Relaxed crystal structures

Ti3WO (P4/mmm), relaxed in r2SCAN:
{"group": "P4/mmm", "cell": {"a": 3.136, "c": 7.056}, "sites": [["Ti", "1a", 0, 0, 0], ["Ti", "2h", 0.5, 0.5, 0.2884], ["W", "1b", 0, 0, 0.5], ["O", "1c", 0.5, 0.5, 0]]}

BaPb3O (P4/nmm), relaxed in r2SCAN:
{"group": "P4/nmm", "origin": 2, "cell": {"a": 3.95, "c": 17.524}, "sites": [["Ba", "2c", 0.25, 0.25, 0.0787], ["O", "2c", 0.25, 0.25, 0.9319], ["Pb", "2c", 0.25, 0.25, 0.7737], ["Pb", "2c", 0.25, 0.25, 0.3317], ["Pb", "2c", 0.25, 0.25, 0.559]]}

LaPb3O (P4/nmm), relaxed in r2SCAN:
{"group": "P4/nmm", "origin": 2, "cell": {"a": 4.185, "c": 15.534}, "sites": [["La", "2c", 0.25, 0.25, 0.0748], ["O", "2a", 0.75, 0.25, 0], ["Pb", "2c", 0.25, 0.25, 0.7778], ["Pb", "2c", 0.25, 0.25, 0.3188], ["Pb", "2c", 0.25, 0.25, 0.5723]]}

LaPb3O (Cmcm), relaxed in r2SCAN:
{"group": "Cmcm", "cell": {"a": 4.163, "b": 32.404, "c": 4.163}, "sites": [["La", "4c", 0, 0.2137, 0.25], ["O", "4c", 0, 0.75, 0.25], ["Pb", "4c", 0, 0.3562, 0.25], ["Pb", "4c", 0, 0.0953, 0.25], ["Pb", "4c", 0, 0.4539, 0.25]]}

Ti3TcO (P4/mmm), relaxed in r2SCAN:
{"group": "P4/mmm", "cell": {"a": 3.089, "c": 6.967}, "sites": [["Ti", "1a", 0, 0, 0], ["Ti", "2h", 0.5, 0.5, 0.2918], ["Tc", "1b", 0, 0, 0.5], ["O", "1c", 0.5, 0.5, 0]]}

TiV3O (P4/mmm), relaxed in PBEsol:
{"group": "P4/mmm", "cell": {"a": 2.977, "c": 6.654}, "sites": [["Ti", "1a", 0, 0, 0], ["V", "2h", 0.5, 0.5, 0.2955], ["V", "1b", 0, 0, 0.5], ["O", "1c", 0.5, 0.5, 0]]}

ScNb3O (P4/mmm), relaxed in PBEsol:
{"group": "P4/mmm", "cell": {"a": 3.24, "c": 7.382}, "sites": [["Sc", "1a", 0, 0, 0], ["Nb", "2h", 0.5, 0.5, 0.2907], ["Nb", "1b", 0, 0, 0.5], ["O", "1c", 0.5, 0.5, 0]]}

NbV3O (P4/mmm), relaxed in PBEsol:
{"group": "P4/mmm", "cell": {"a": 3.04, "c": 6.637}, "sites": [["Nb", "1a", 0, 0, 0], ["V", "2h", 0.5, 0.5, 0.2968], ["V", "1b", 0, 0, 0.5], ["O", "1c", 0.5, 0.5, 0]]}

TiV3O (P4/nmm), relaxed in r2SCAN:
{"group": "P4/nmm", "origin": 2, "cell": {"a": 2.976, "c": 13.406}, "sites": [["Ti", "2c", 0.25, 0.25, 0.0984], ["O", "2c", 0.25, 0.25, 0.9309], ["V", "2c", 0.25, 0.25, 0.7728], ["V", "2c", 0.25, 0.25, 0.3311], ["V", "2c", 0.25, 0.25, 0.5574]]}

ZrNb3O (P4/nmm), relaxed in r2SCAN:
{"group": "P4/nmm", "origin": 2, "cell": {"a": 3.26, "c": 14.828}, "sites": [["Zr", "2c", 0.25, 0.25, 0.0929], ["O", "2c", 0.25, 0.25, 0.9357], ["Nb", "2c", 0.25, 0.25, 0.777], ["Nb", "2c", 0.25, 0.25, 0.3304], ["Nb", "2c", 0.25, 0.25, 0.5579]]}

TiNb3O (P4/nmm), relaxed in PBEsol:
{"group": "P4/nmm", "origin": 2, "cell": {"a": 3.151, "c": 14.516}, "sites": [["Ti", "2c", 0.25, 0.25, 0.0847], ["O", "2c", 0.25, 0.25, 0.9393], ["Nb", "2c", 0.25, 0.25, 0.7886], ["Nb", "2c", 0.25, 0.25, 0.3243], ["Nb", "2c", 0.25, 0.25, 0.5601]]}

TiV3O (P4mm), relaxed in r2SCAN:
{"group": "P4mm", "cell": {"a": 2.993, "c": 20.127}, "sites": [["Ti", "1a", 0, 0, 0.0654], ["O", "1b", 0.5, 0.5, 0.0463], ["V", "1b", 0.5, 0.5, 0.1513], ["V", "1a", 0, 0, 0.2188], ["V", "1b", 0.5, 0.5, 0.2948], ["V", "1a", 0, 0, 0.3698], ["V", "1b", 0.5, 0.5, 0.4381], ["Ti", "1a", 0, 0, 0.5368], ["O", "1b", 0.5, 0.5, 0.537], ["V", "1b", 0.5, 0.5, 0.6359], ["V", "1a", 0, 0, 0.7067], ["V", "1b", 0.5, 0.5, 0.7806], ["V", "1a", 0, 0, 0.8496], ["Ti", "1b", 0.5, 0.5, 0.9348], ["O", "1a", 0, 0, 0.9545]]}

Ti3TcO (P4/nmm), relaxed in PBEsol:
{"group": "P4/nmm", "origin": 2, "cell": {"a": 3.031, "c": 13.985}, "sites": [["Ti", "2c", 0.25, 0.25, 0.0902], ["O", "2c", 0.25, 0.25, 0.9338], ["Ti", "2c", 0.25, 0.25, 0.7787], ["Tc", "2c", 0.25, 0.25, 0.3274], ["Ti", "2c", 0.25, 0.25, 0.5677]]}

TiV3O (P4/nmm), relaxed in r2SCAN:
{"group": "P4/nmm", "origin": 2, "cell": {"a": 2.979, "c": 26.816}, "sites": [["V", "2c", 0.25, 0.25, 0.028], ["V", "2c", 0.25, 0.25, 0.92], ["Ti", "2c", 0.25, 0.25, 0.1441], ["O", "2c", 0.25, 0.25, 0.8411], ["O", "2c", 0.25, 0.25, 0.2279], ["Ti", "2c", 0.25, 0.25, 0.7575], ["V", "2c", 0.25, 0.25, 0.3069], ["V", "2c", 0.25, 0.25, 0.6416], ["V", "2c", 0.25, 0.25, 0.4148], ["V", "2c", 0.25, 0.25, 0.5276]]}
